Relaxed structures from a DFT study of these cases:
- bis(cyclopentadienyl)dihydridomolybdenum adsorbed on a full inhibitor layer of bis(dimethylamino)dimethylsilane (bound by SiMe2(NMe2)2 → SiC4H12N* + C2H6N*; 1.1 per nm²) on bare TiN(100)
- the reaction MoCp2H2 → MoH2(C5H5)* + C5H5* (MoCp2H2 = bis(cyclopentadienyl)dihydridomolybdenum) at a full inhibitor layer of bis(dimethylamino)dimethylsilane (bound by SiMe2(NMe2)2 → SiC4H12N* + C2H6N*; 1.1 per nm²) on bare TiN(100)
- the reaction [C2H6N]* + MoCp2H2 → H* + [C2H6N]MoH(C5H5)2 (MoCp2H2 = bis(cyclopentadienyl)dihydridomolybdenum) at a full inhibitor layer of bis(dimethylamino)dimethylsilane (bound by SiMe2(NMe2)2 → SiC4H12N* + C2H6N*; 1.1 per nm²) on bare TiN(100)
- bis(cyclopentadienyl)dihydridomolybdenum adsorbed on a full inhibitor layer of bis(dimethylamino)dimethylsilane (bound by SiMe2(NMe2)2 → SiC4H12N* + C2H6N*; 1.1 per nm²), less one molecule per cell, on bare TiN(100)
- the reaction MoCp2H2 → MoH2(C5H5)* + C5H5* (MoCp2H2 = bis(cyclopentadienyl)dihydridomolybdenum) at a full inhibitor layer of bis(dimethylamino)dimethylsilane (bound by SiMe2(NMe2)2 → SiC4H12N* + C2H6N*; 1.1 per nm²), less one molecule per cell, on bare TiN(100)

They can include metastable forms and reference structures, such as a clean host or a free molecule. Learned potentials proposed many of the starting structures, and made any amorphous part.

A slab (C22H48MoN84Si2Ti80), relaxed in r2SCAN+rVV10 with the first 80 atoms held:
237
Lattice="13.3585 0 0 0 13.3585 0 0 0 27.5" pbc="T T F"
N 0 0 6
N 6.679 0 6
Ti 4.676 0.668 6
Ti 11.355 0.668 6
N 2.672 1.336 6
N 9.351 1.336 6
Ti 0.668 2.004 6
Ti 7.347 2.004 6
N 5.343 2.672 6
N 12.023 2.672 6
Ti 3.34 3.34 6
Ti 10.019 3.34 6
N 1.336 4.008 6
N 8.015 4.008 6
Ti 6.011 4.676 6
Ti 12.691 4.676 6
N 4.008 5.343 6
N 10.687 5.343 6
Ti 2.004 6.011 6
Ti 8.683 6.011 6
N 0 6.679 6
N 6.679 6.679 6
Ti 4.676 7.347 6
Ti 11.355 7.347 6
N 2.672 8.015 6
N 9.351 8.015 6
Ti 0.668 8.683 6
Ti 7.347 8.683 6
N 5.343 9.351 6
N 12.023 9.351 6
Ti 3.34 10.019 6
Ti 10.019 10.019 6
N 1.336 10.687 6
N 8.015 10.687 6
Ti 6.011 11.355 6
Ti 12.691 11.355 6
N 4.008 12.023 6
N 10.687 12.023 6
Ti 2.004 12.691 6
Ti 8.683 12.691 6
Ti 0 0 8.112
Ti 6.679 0 8.112
N 4.676 0.668 8.112
N 11.355 0.668 8.112
Ti 2.672 1.336 8.112
Ti 9.351 1.336 8.112
N 0.668 2.004 8.112
N 7.347 2.004 8.112
Ti 5.343 2.672 8.112
Ti 12.023 2.672 8.112
N 3.34 3.34 8.112
N 10.019 3.34 8.112
Ti 1.336 4.008 8.112
Ti 8.015 4.008 8.112
N 6.011 4.676 8.112
N 12.691 4.676 8.112
Ti 4.008 5.343 8.112
Ti 10.687 5.343 8.112
N 2.004 6.011 8.112
N 8.683 6.011 8.112
Ti 0 6.679 8.112
Ti 6.679 6.679 8.112
N 4.676 7.347 8.112
N 11.355 7.347 8.112
Ti 2.672 8.015 8.112
Ti 9.351 8.015 8.112
N 0.668 8.683 8.112
N 7.347 8.683 8.112
Ti 5.343 9.351 8.112
Ti 12.023 9.351 8.112
N 3.34 10.019 8.112
N 10.019 10.019 8.112
Ti 1.336 10.687 8.112
Ti 8.015 10.687 8.112
N 6.011 11.355 8.112
N 12.691 11.355 8.112
Ti 4.008 12.023 8.112
Ti 10.687 12.023 8.112
N 2.004 12.691 8.112
N 8.683 12.691 8.112
Ti 4.688 0.653 10.248
Ti 11.386 0.658 10.205
N 2.674 1.332 10.233
N 9.36 1.338 10.237
Ti 0.656 1.972 10.217
Ti 7.333 1.991 10.221
N 5.34 2.669 10.232
N 12.022 2.673 10.236
Ti 3.339 3.329 10.217
Ti 10.024 3.357 10.228
N 1.328 4.002 10.235
N 8.013 4.009 10.23
Ti 6.007 4.675 10.215
Ti 12.671 4.696 10.239
N 10.687 5.345 10.24
N 4.006 5.35 10.232
Ti 1.998 6.016 10.222
Ti 8.712 6.017 10.23
N -0.001 6.68 10.233
N 6.682 6.679 10.234
Ti 11.355 7.332 10.217
Ti 4.68 7.373 10.202
N 2.672 8.02 10.235
N 9.344 8.019 10.236
Ti 0.655 8.674 10.221
Ti 7.314 8.697 10.222
N 12.025 9.357 10.238
Ti 3.385 10.015 10.233
Ti 10.028 10.009 10.219
N 1.344 10.681 10.236
N 8.018 10.688 10.234
Ti 6.004 11.351 10.236
Ti 12.701 11.387 10.211
N 4.003 12.023 10.231
N 10.682 12.026 10.238
Ti 1.987 12.699 10.217
Ti 8.663 12.7 10.228
N 6.678 13.353 10.243
N 0.002 0 10.253
N 5.346 9.353 10.261
Ti 2.574 1.373 12.217
Ti 9.364 1.367 12.22
Ti 12.048 2.655 12.225
Ti 5.358 2.767 12.216
Ti 1.339 4.016 12.215
Ti 8.008 4.009 12.214
Ti 3.982 5.347 12.216
Ti 0.098 6.658 12.242
Ti 6.67 6.652 12.219
Ti 2.684 8.037 12.221
Ti 9.274 8.055 12.221
Ti 12.044 9.434 12.217
Ti 1.324 10.682 12.213
Ti 8.02 10.691 12.22
Ti 3.984 11.91 12.237
Ti 10.667 12.035 12.226
Ti 6.803 -0.001 12.311
N 11.347 0.672 12.345
Ti 10.639 5.23 12.318
N 4.67 7.325 12.346
N 6.019 11.366 12.345
N 2.013 12.68 12.326
N 0.663 2.012 12.373
N 7.345 2.017 12.36
N 3.334 3.34 12.387
N 10.017 3.32 12.402
N 6.004 4.683 12.399
N 12.696 4.679 12.378
N 2.014 6.016 12.395
N 8.677 6.019 12.367
N 0.666 8.689 12.379
N 7.357 8.674 12.37
N 3.337 10.002 12.387
N 10.022 10.022 12.383
N 12.684 11.345 12.367
N 8.706 12.697 12.401
Ti -0.001 13.328 12.534
N 4.649 0.682 12.603
Ti 5.389 9.314 12.559
N 11.355 7.373 12.686
Si 4.765 0.427 14.312
Si 11.346 7.1 14.395
H 3.911 11.333 14.473
N 0.008 13.313 14.525
N 6.502 0.157 14.645
N 5.495 9.271 14.563
N 10.689 5.454 14.666
H 0.469 6.535 14.661
H 7.551 9.686 14.746
H 12.997 1.992 14.777
H 7.015 2.2 14.835
H 0.642 11.328 14.805
H 12.563 4.493 14.876
H 8.666 6.066 14.854
H 9.255 8.392 14.949
H 3.427 9.22 14.928
H 6.27 11.443 14.866
C 3.79 12.317 14.941
H 2.73 12.579 14.943
H 2.57 4.084 14.979
H 3.071 6.72 15.04
H 4.412 2.826 15.058
H 11.146 3.465 15.147
H 6.046 4.063 15.123
H 8.955 4.339 15.088
C 13.06 7.157 15.141
H 0.083 8.182 15.145
H 8.322 1.067 15.177
H 2.993 1.811 15.227
H 5.578 6.683 15.164
H 7.914 12.052 15.166
C 12.805 1.039 15.282
C 7.244 1.24 15.292
C 4.086 1.822 15.322
C 11.565 4.464 15.307
C 9.357 5.342 15.278
C 10.281 8.324 15.321
C 6.743 9.189 15.288
H 10.708 9.328 15.256
C 0.048 12.104 15.304
C 6.845 12.254 15.304
H 11.709 0.947 15.422
H 7.086 8.159 15.466
C 4.376 9.132 15.467
H 12.402 11.667 15.474
C 2.47 4.728 15.841
C 2.746 6.13 15.883
C 6.053 4.674 16.01
C 5.826 6.084 16.029
H 4.369 8.176 16.002
H 4.107 12.161 15.978
H 13.025 6.802 16.176
H 4.382 9.912 16.249
H 13.249 1.11 16.289
H 6.672 9.67 16.277
H 0.496 12.272 16.296
H 7.021 1.282 16.366
H 4.314 1.682 16.383
H 11.636 4.631 16.39
H 9.401 5.481 16.367
H 10.215 8.045 16.378
H 6.647 12.297 16.385
C 2.016 4.351 17.132
C 2.458 6.617 17.199
C 6.372 4.277 17.334
Mo 4.207 5.172 17.273
H 1.747 3.352 17.437
C 6.005 6.555 17.373
H 2.514 7.638 17.539
H 6.582 3.271 17.661
H 5.951 7.575 17.716
H 4.153 3.577 17.806
C 2.005 5.501 17.959
C 6.344 5.423 18.166
H 4.13 5.291 18.948
H 1.721 5.524 18.998
H 6.529 5.432 19.227

A slab (C22H48MoN84Si2Ti80), relaxed in r2SCAN+rVV10 with the first 80 atoms held:
237
Lattice="13.3585 0 0 0 13.3585 0 0 0 27.5" pbc="T T F"
N 0 0 6
N 6.679 0 6
Ti 4.676 0.668 6
Ti 11.355 0.668 6
N 2.672 1.336 6
N 9.351 1.336 6
Ti 0.668 2.004 6
Ti 7.347 2.004 6
N 5.343 2.672 6
N 12.023 2.672 6
Ti 3.34 3.34 6
Ti 10.019 3.34 6
N 1.336 4.008 6
N 8.015 4.008 6
Ti 6.011 4.676 6
Ti 12.691 4.676 6
N 4.008 5.343 6
N 10.687 5.343 6
Ti 2.004 6.011 6
Ti 8.683 6.011 6
N 0 6.679 6
N 6.679 6.679 6
Ti 4.676 7.347 6
Ti 11.355 7.347 6
N 2.672 8.015 6
N 9.351 8.015 6
Ti 0.668 8.683 6
Ti 7.347 8.683 6
N 5.343 9.351 6
N 12.023 9.351 6
Ti 3.34 10.019 6
Ti 10.019 10.019 6
N 1.336 10.687 6
N 8.015 10.687 6
Ti 6.011 11.355 6
Ti 12.691 11.355 6
N 4.008 12.023 6
N 10.687 12.023 6
Ti 2.004 12.691 6
Ti 8.683 12.691 6
Ti 0 0 8.112
Ti 6.679 0 8.112
N 4.676 0.668 8.112
N 11.355 0.668 8.112
Ti 2.672 1.336 8.112
Ti 9.351 1.336 8.112
N 0.668 2.004 8.112
N 7.347 2.004 8.112
Ti 5.343 2.672 8.112
Ti 12.023 2.672 8.112
N 3.34 3.34 8.112
N 10.019 3.34 8.112
Ti 1.336 4.008 8.112
Ti 8.015 4.008 8.112
N 6.011 4.676 8.112
N 12.691 4.676 8.112
Ti 4.008 5.343 8.112
Ti 10.687 5.343 8.112
N 2.004 6.011 8.112
N 8.683 6.011 8.112
Ti 0 6.679 8.112
Ti 6.679 6.679 8.112
N 4.676 7.347 8.112
N 11.355 7.347 8.112
Ti 2.672 8.015 8.112
Ti 9.351 8.015 8.112
N 0.668 8.683 8.112
N 7.347 8.683 8.112
Ti 5.343 9.351 8.112
Ti 12.023 9.351 8.112
N 3.34 10.019 8.112
N 10.019 10.019 8.112
Ti 1.336 10.687 8.112
Ti 8.015 10.687 8.112
N 6.011 11.355 8.112
N 12.691 11.355 8.112
Ti 4.008 12.023 8.112
Ti 10.687 12.023 8.112
N 2.004 12.691 8.112
N 8.683 12.691 8.112
Ti 4.694 0.663 10.243
Ti 11.39 0.659 10.207
N 2.677 1.333 10.239
N 9.36 1.338 10.236
Ti 0.66 1.975 10.216
Ti 7.328 1.992 10.229
N 5.341 2.669 10.23
N 12.023 2.673 10.236
Ti 3.347 3.326 10.223
Ti 10.023 3.355 10.228
N 1.331 4.002 10.24
N 8.014 4.008 10.232
Ti 6.007 4.667 10.222
Ti 12.671 4.693 10.237
N 10.687 5.344 10.239
N 4.007 5.35 10.234
Ti 2 6.017 10.224
Ti 8.712 6.019 10.232
N -0.001 6.679 10.236
N 6.68 6.678 10.237
Ti 11.352 7.333 10.227
Ti 4.678 7.373 10.199
N 2.67 8.019 10.23
N 9.343 8.019 10.233
Ti 0.657 8.676 10.221
Ti 7.318 8.696 10.227
N 12.024 9.358 10.236
Ti 3.376 10.013 10.221
Ti 10.024 10.006 10.22
N 1.343 10.684 10.234
N 8.018 10.687 10.234
Ti 6.009 11.35 10.227
Ti 12.701 11.386 10.207
N 4.003 12.025 10.239
N 10.682 12.025 10.237
Ti 1.981 12.704 10.213
Ti 8.664 12.699 10.224
N 6.679 13.353 10.235
N 0.002 0.001 10.253
N 5.344 9.354 10.255
Ti 2.58 1.364 12.226
Ti 9.365 1.364 12.219
Ti 12.05 2.654 12.226
Ti 5.364 2.769 12.238
Ti 1.343 4.015 12.221
Ti 8.012 4.008 12.216
Ti 3.982 5.352 12.218
Ti 0.097 6.659 12.237
Ti 6.666 6.657 12.222
Ti 2.68 8.036 12.223
Ti 9.264 8.057 12.225
Ti 12.049 9.437 12.215
Ti 1.328 10.687 12.212
Ti 8.016 10.684 12.221
Ti 3.979 11.933 12.224
Ti 10.667 12.035 12.222
N 11.349 0.669 12.348
Ti 10.644 5.228 12.316
N 4.669 7.326 12.32
N 6.01 11.36 12.344
N 2.018 12.682 12.341
Ti 6.806 13.333 12.3
N 0.668 2.012 12.373
N 7.348 2.011 12.367
N 3.333 3.338 12.386
N 10.019 3.318 12.404
N 6.007 4.689 12.4
N 12.699 4.679 12.378
N 2.013 6.019 12.402
N 8.677 6.02 12.369
N 0.664 8.691 12.38
N 7.345 8.68 12.393
N 3.329 10.022 12.356
N 10.022 10.022 12.379
N 12.684 11.345 12.359
N 8.71 12.69 12.39
Ti 5.355 9.334 12.508
Ti 0 13.329 12.524
N 4.664 0.664 12.642
N 11.356 7.371 12.668
Si 4.951 0.632 14.354
Si 11.251 7.143 14.379
N 5.168 9.176 14.521
N 0.011 13.289 14.517
N 6.621 0.038 14.629
H 5.467 3.13 14.613
H 3.071 9.056 14.593
N 10.693 5.463 14.666
H 7.512 1.949 14.83
H 12.803 1.913 14.819
H 8.637 5.944 14.848
H 0.367 6.78 14.808
H 9.01 8.274 14.758
H 0.918 11.415 14.78
H 6.062 11.356 14.85
H 12.626 4.618 14.884
H 3.8 11.814 14.902
H 3.916 7.541 15.04
H 7.205 9.247 14.997
H 7.795 11.701 15.034
H 8.606 0.574 15.06
C 4.865 2.345 15.096
H 3.836 2.705 15.117
H 9.041 4.239 15.101
H 2.715 4.768 15.078
C 3.96 8.652 15.096
H 2.728 13.205 15.115
C 7.592 0.949 15.249
H 11.273 3.518 15.196
C 12.901 7.373 15.224
C 10.015 8.289 15.197
H 13.21 8.421 15.173
H 10.365 9.324 15.156
C 6.781 12.071 15.244
C 3.759 12.859 15.243
H 11.578 0.741 15.347
C 12.669 0.927 15.279
C 11.634 4.544 15.324
C 9.373 5.27 15.281
H 6.46 7.666 15.294
C 6.285 8.767 15.33
H 12.596 11.477 15.335
C 0.173 12.067 15.257
C 2.219 4.785 16.038
H 5.209 2.309 16.133
H 9.889 8.005 16.247
H 3.862 8.918 16.164
H 7.452 0.997 16.338
H 13.047 0.996 16.312
H 1.611 2.662 16.331
H 12.829 7.082 16.276
H 6.672 12.129 16.336
H 0.526 12.254 16.284
H 3.989 12.839 16.313
H 11.706 4.745 16.401
H 5.823 4.963 16.414
H 9.411 5.424 16.368
H 6.137 9.018 16.394
H 2.308 6.942 16.629
C 1.615 3.68 16.69
C 2.003 5.935 16.866
C 5.464 5.06 17.427
H 4.65 7.142 17.487
H 3.611 2.946 17.741
C 1.04 4.129 17.903
Mo 3.317 4.574 18.041
C 1.267 5.532 18.028
C 4.84 6.214 18.003
H 5.982 3.097 18.351
C 5.567 4.086 18.456
H 0.527 3.507 18.619
H 0.899 6.169 18.816
H 2.814 3.772 19.43
C 4.55 5.939 19.379
C 5.008 4.619 19.643
H 4.12 6.617 20.098
H 4.931 4.102 20.585

A slab (C12H36N84Si2Ti80), relaxed in r2SCAN+rVV10 with the first 80 atoms held:
214
Lattice="13.3585 0 0 0 13.3585 0 0 0 25" pbc="T T F"
N 0 0 6
N 6.679 0 6
Ti 4.676 0.668 6
Ti 11.355 0.668 6
N 2.672 1.336 6
N 9.351 1.336 6
Ti 0.668 2.004 6
Ti 7.347 2.004 6
N 5.343 2.672 6
N 12.023 2.672 6
Ti 3.34 3.34 6
Ti 10.019 3.34 6
N 1.336 4.008 6
N 8.015 4.008 6
Ti 6.011 4.676 6
Ti 12.691 4.676 6
N 4.008 5.343 6
N 10.687 5.343 6
Ti 2.004 6.011 6
Ti 8.683 6.011 6
N 0 6.679 6
N 6.679 6.679 6
Ti 4.676 7.347 6
Ti 11.355 7.347 6
N 2.672 8.015 6
N 9.351 8.015 6
Ti 0.668 8.683 6
Ti 7.347 8.683 6
N 5.343 9.351 6
N 12.023 9.351 6
Ti 3.34 10.019 6
Ti 10.019 10.019 6
N 1.336 10.687 6
N 8.015 10.687 6
Ti 6.011 11.355 6
Ti 12.691 11.355 6
N 4.008 12.023 6
N 10.687 12.023 6
Ti 2.004 12.691 6
Ti 8.683 12.691 6
Ti 0 0 8.112
Ti 6.679 0 8.112
N 4.676 0.668 8.112
N 11.355 0.668 8.112
Ti 2.672 1.336 8.112
Ti 9.351 1.336 8.112
N 0.668 2.004 8.112
N 7.347 2.004 8.112
Ti 5.343 2.672 8.112
Ti 12.023 2.672 8.112
N 3.34 3.34 8.112
N 10.019 3.34 8.112
Ti 1.336 4.008 8.112
Ti 8.015 4.008 8.112
N 6.011 4.676 8.112
N 12.691 4.676 8.112
Ti 4.008 5.343 8.112
Ti 10.687 5.343 8.112
N 2.004 6.011 8.112
N 8.683 6.011 8.112
Ti 0 6.679 8.112
Ti 6.679 6.679 8.112
N 4.676 7.347 8.112
N 11.355 7.347 8.112
Ti 2.672 8.015 8.112
Ti 9.351 8.015 8.112
N 0.668 8.683 8.112
N 7.347 8.683 8.112
Ti 5.343 9.351 8.112
Ti 12.023 9.351 8.112
N 3.34 10.019 8.112
N 10.019 10.019 8.112
Ti 1.336 10.687 8.112
Ti 8.015 10.687 8.112
N 6.011 11.355 8.112
N 12.691 11.355 8.112
Ti 4.008 12.023 8.112
Ti 10.687 12.023 8.112
N 2.004 12.691 8.112
N 8.683 12.691 8.112
Ti 4.692 0.659 10.227
Ti 11.389 0.659 10.207
N 2.677 1.332 10.238
N 9.36 1.338 10.237
Ti 0.659 1.974 10.215
Ti 7.329 1.991 10.228
N 5.341 2.668 10.233
N 12.023 2.673 10.236
Ti 3.345 3.327 10.219
Ti 10.023 3.356 10.228
N 1.331 4.002 10.239
N 8.013 4.008 10.231
Ti 6.007 4.671 10.218
Ti 12.671 4.695 10.237
N 10.687 5.345 10.239
N 4.007 5.35 10.234
Ti 2 6.018 10.223
Ti 8.712 6.017 10.23
N -0.001 6.68 10.235
N 6.681 6.679 10.237
Ti 11.355 7.333 10.213
Ti 4.679 7.374 10.2
N 2.671 8.02 10.23
N 9.344 8.019 10.236
Ti 0.656 8.675 10.223
Ti 7.315 8.698 10.225
N 12.025 9.357 10.238
Ti 3.379 10.014 10.223
Ti 10.026 10.009 10.22
N 1.344 10.683 10.235
N 8.018 10.687 10.235
Ti 6.008 11.351 10.229
Ti 12.7 11.385 10.208
N 4.003 12.025 10.241
N 10.682 12.026 10.238
Ti 1.982 12.703 10.214
Ti 8.662 12.699 10.226
N 6.678 13.353 10.239
N 0.002 0 10.253
N 5.345 9.354 10.256
Ti 2.582 1.365 12.224
Ti 9.364 1.365 12.22
Ti 12.049 2.654 12.224
Ti 5.36 2.768 12.231
Ti 1.344 4.013 12.216
Ti 8.009 4.008 12.215
Ti 3.981 5.351 12.22
Ti 0.1 6.657 12.238
Ti 6.668 6.657 12.221
Ti 2.683 8.037 12.223
Ti 9.271 8.055 12.224
Ti 12.046 9.435 12.218
Ti 1.327 10.686 12.212
Ti 8.017 10.685 12.223
Ti 3.981 11.932 12.23
Ti 10.666 12.035 12.224
N 11.348 0.671 12.348
Ti 10.639 5.231 12.316
N 4.67 7.325 12.319
N 6.011 11.362 12.348
N 2.017 12.681 12.338
Ti 6.803 13.34 12.309
N 0.668 2.011 12.372
N 7.345 2.013 12.369
N 3.334 3.338 12.382
N 10.018 3.32 12.403
N 6.005 4.685 12.399
N 12.699 4.679 12.379
N 2.014 6.018 12.398
N 8.677 6.02 12.369
N 0.665 8.691 12.381
N 7.351 8.679 12.387
N 3.332 10.021 12.359
N 10.022 10.02 12.384
N 12.683 11.344 12.36
N 8.707 12.693 12.394
Ti 5.361 9.331 12.519
Ti 0.001 13.328 12.526
N 4.657 0.676 12.671
N 11.362 7.373 12.699
Si 4.905 0.562 14.383
Si 11.344 7.098 14.404
N 5.21 9.159 14.521
N 0.012 13.284 14.517
N 6.606 0.056 14.646
H 3.115 9.043 14.625
N 10.684 5.451 14.671
H 0.468 6.531 14.716
H 12.843 1.921 14.801
H 5.217 3.052 14.836
H 0.871 11.387 14.78
H 3.878 11.629 14.778
H 7.389 2.012 14.853
H 12.547 4.471 14.863
H 8.664 6.065 14.858
H 9.229 8.362 14.943
H 6.15 11.35 14.857
H 7.257 9.241 14.965
H 8.56 0.703 15.073
H 11.124 3.458 15.15
H 8.952 4.336 15.091
H 3.958 7.533 15.075
C 4.007 8.641 15.122
H 7.864 11.78 15.051
H 2.74 12.956 15.086
H 3.597 2.487 15.213
C 13.055 7.162 15.18
H 0.075 8.187 15.165
H 10.664 9.327 15.241
C 3.786 12.65 15.178
C 12.712 0.947 15.284
C 7.526 1.016 15.268
C 4.652 2.206 15.251
C 11.554 4.453 15.305
C 9.354 5.34 15.283
H 6.515 7.669 15.305
C 10.257 8.316 15.32
C 6.342 8.768 15.322
C 0.152 12.063 15.262
C 6.832 12.096 15.258
H 11.623 0.776 15.393
H 12.561 11.499 15.359
H 12.99 6.837 16.223
H 3.928 8.914 16.187
H 4.03 12.564 16.243
H 13.129 1.03 16.301
H 4.948 2.12 16.301
H 6.714 12.142 16.349
H 0.523 12.249 16.283
H 7.387 1.051 16.357
H 11.635 4.619 16.388
H 9.403 5.479 16.372
H 10.191 8.052 16.38
H 6.206 9.041 16.382

A slab (C22H48MoN84Si2Ti80), relaxed in r2SCAN+rVV10 with the first 80 atoms held:
237
Lattice="13.3585 0 0 0 13.3585 0 0 0 27.5" pbc="T T F"
N 0 0 6
N 6.679 0 6
Ti 4.676 0.668 6
Ti 11.355 0.668 6
N 2.672 1.336 6
N 9.351 1.336 6
Ti 0.668 2.004 6
Ti 7.347 2.004 6
N 5.343 2.672 6
N 12.023 2.672 6
Ti 3.34 3.34 6
Ti 10.019 3.34 6
N 1.336 4.008 6
N 8.015 4.008 6
Ti 6.011 4.676 6
Ti 12.691 4.676 6
N 4.008 5.343 6
N 10.687 5.343 6
Ti 2.004 6.011 6
Ti 8.683 6.011 6
N 0 6.679 6
N 6.679 6.679 6
Ti 4.676 7.347 6
Ti 11.355 7.347 6
N 2.672 8.015 6
N 9.351 8.015 6
Ti 0.668 8.683 6
Ti 7.347 8.683 6
N 5.343 9.351 6
N 12.023 9.351 6
Ti 3.34 10.019 6
Ti 10.019 10.019 6
N 1.336 10.687 6
N 8.015 10.687 6
Ti 6.011 11.355 6
Ti 12.691 11.355 6
N 4.008 12.023 6
N 10.687 12.023 6
Ti 2.004 12.691 6
Ti 8.683 12.691 6
Ti 0 0 8.112
Ti 6.679 0 8.112
N 4.676 0.668 8.112
N 11.355 0.668 8.112
Ti 2.672 1.336 8.112
Ti 9.351 1.336 8.112
N 0.668 2.004 8.112
N 7.347 2.004 8.112
Ti 5.343 2.672 8.112
Ti 12.023 2.672 8.112
N 3.34 3.34 8.112
N 10.019 3.34 8.112
Ti 1.336 4.008 8.112
Ti 8.015 4.008 8.112
N 6.011 4.676 8.112
N 12.691 4.676 8.112
Ti 4.008 5.343 8.112
Ti 10.687 5.343 8.112
N 2.004 6.011 8.112
N 8.683 6.011 8.112
Ti 0 6.679 8.112
Ti 6.679 6.679 8.112
N 4.676 7.347 8.112
N 11.355 7.347 8.112
Ti 2.672 8.015 8.112
Ti 9.351 8.015 8.112
N 0.668 8.683 8.112
N 7.347 8.683 8.112
Ti 5.343 9.351 8.112
Ti 12.023 9.351 8.112
N 3.34 10.019 8.112
N 10.019 10.019 8.112
Ti 1.336 10.687 8.112
Ti 8.015 10.687 8.112
N 6.011 11.355 8.112
N 12.691 11.355 8.112
Ti 4.008 12.023 8.112
Ti 10.687 12.023 8.112
N 2.004 12.691 8.112
N 8.683 12.691 8.112
Ti 4.689 0.657 10.248
Ti 11.395 0.658 10.206
N 2.676 1.331 10.244
N 9.363 1.339 10.238
Ti 0.671 1.998 10.239
Ti 7.334 1.999 10.215
N 12.026 2.672 10.24
Ti 3.329 3.335 10.22
Ti 10.025 3.359 10.223
Ti 12.697 4.68 10.23
N 4.011 5.343 10.248
N 10.693 5.342 10.239
Ti 2.001 5.99 10.215
Ti 8.697 6.018 10.232
N 0.001 6.679 10.237
Ti 4.683 7.364 10.196
N 2.668 8.015 10.224
N 9.344 8.02 10.225
Ti 0.656 8.683 10.215
Ti 7.325 8.684 10.222
N 5.347 9.354 10.243
N 12.024 9.356 10.231
Ti 3.376 10.02 10.208
Ti 10.027 10.007 10.218
N 1.342 10.686 10.227
N 8.018 10.687 10.23
Ti 6.003 11.348 10.224
Ti 12.7 11.384 10.202
N 4 12.024 10.225
N 10.682 12.026 10.232
Ti 1.977 12.701 10.225
Ti 8.664 12.704 10.223
N 6.676 13.354 10.24
N 0.003 0.006 10.253
N 5.342 2.677 10.291
N 1.33 4.001 10.26
N 8.007 4.011 10.271
Ti 6.007 4.67 10.304
N 6.679 6.67 10.252
Ti 11.347 7.332 10.251
Ti 2.573 1.36 12.239
Ti 9.372 1.359 12.22
Ti 12.055 2.656 12.235
Ti 0.097 6.666 12.232
N 4.648 7.367 12.235
Ti 2.676 8.049 12.21
Ti 9.274 8.057 12.231
Ti 12.056 9.435 12.208
Ti 1.321 10.686 12.204
Ti 8.013 10.681 12.214
Ti 3.989 11.917 12.234
Ti 10.662 12.032 12.216
N 11.35 0.668 12.338
N 7.365 1.987 12.331
Ti 5.357 2.725 12.346
N 3.324 3.308 12.295
Ti 8.035 3.998 12.306
N 12.695 4.685 12.343
Ti 10.672 5.241 12.319
Ti 3.946 5.367 12.307
N 8.713 6.026 12.325
Ti 6.684 6.708 12.311
N 3.327 10.014 12.319
N 12.683 11.345 12.341
N 6.014 11.351 12.326
Ti 6.8 13.342 12.301
N 0.661 2 12.381
N 10.027 3.321 12.405
Ti 1.317 4.028 12.403
N 6.004 4.691 12.376
N 2.015 6.032 12.358
N 0.668 8.694 12.375
N 7.344 8.688 12.392
N 10.026 10.032 12.37
N 2.003 12.682 12.352
N 8.709 12.689 12.392
Ti 5.362 9.314 12.52
N 4.678 0.658 12.622
N 11.369 7.389 12.621
Ti 13.341 13.325 12.558
H 2.524 3.865 14.224
H 4.333 5.489 14.162
H 6.619 6.33 14.188
Si 4.774 0.272 14.331
Si 11.122 7.25 14.341
Mo 5.871 4.763 14.439
H 8.653 8.028 14.499
H 3.043 9.061 14.533
N 5.152 9.135 14.48
H 4.217 11.048 14.475
N 13.218 13.197 14.528
N 6.534 0.018 14.635
N 10.783 5.524 14.592
H 0.878 11.363 14.723
H 7.234 2.012 14.795
C 1.676 4.185 14.831
H 8.68 5.702 14.783
H 6.295 11.29 14.808
H 8.478 0.744 14.918
H 2.651 1.158 14.861
H 12.213 1.65 14.857
H 12.812 4.954 14.877
H 3.866 7.516 14.912
C 3.947 12.03 14.879
H 2.867 12.169 14.88
H 3.803 2.499 14.98
H 9.349 4.096 15.048
H 2.168 6.361 15.018
C 9.626 8.19 14.98
C 3.918 8.609 15.023
H 9.821 9.264 15.011
H 7.954 11.883 15.021
H 11.616 3.667 15.085
H 0.149 7.369 15.122
H 7.152 9.385 15.056
C 7.451 1.023 15.19
C 3.655 1.451 15.217
C 9.517 5.164 15.216
H 12.7 8.945 15.166
C 0.122 11.971 15.234
C 6.896 12.083 15.232
H 11.268 0.21 15.287
C 12.288 0.645 15.279
C 11.822 4.728 15.256
C 12.562 7.871 15.335
H 12.574 11.341 15.326
C 6.218 8.98 15.444
C 1.742 5.476 15.467
H 0.998 2.227 15.679
H 6.397 7.927 15.688
C 1.148 3.287 15.817
H 4.257 11.961 15.93
H 9.474 7.844 16.009
H 3.812 8.836 16.095
H 12.601 0.762 16.327
H 7.399 1.038 16.286
H 3.607 1.335 16.302
H 5.617 2.3 16.326
C 5.732 3.365 16.344
H 11.805 4.899 16.335
H 9.55 5.331 16.301
H 6.771 12.093 16.322
H 0.492 12.155 16.254
H 3.62 4.117 16.366
C 4.68 4.314 16.373
H 12.361 7.722 16.401
H 5.987 9.505 16.386
H 7.937 3.592 16.496
C 6.965 4.053 16.455
C 6.683 5.433 16.549
C 5.274 5.607 16.499
H 7.409 6.224 16.645
H 4.738 6.535 16.592
C 1.245 5.364 16.753
C 0.875 4.004 16.97
H 1.138 6.169 17.468
H 0.433 3.609 17.876
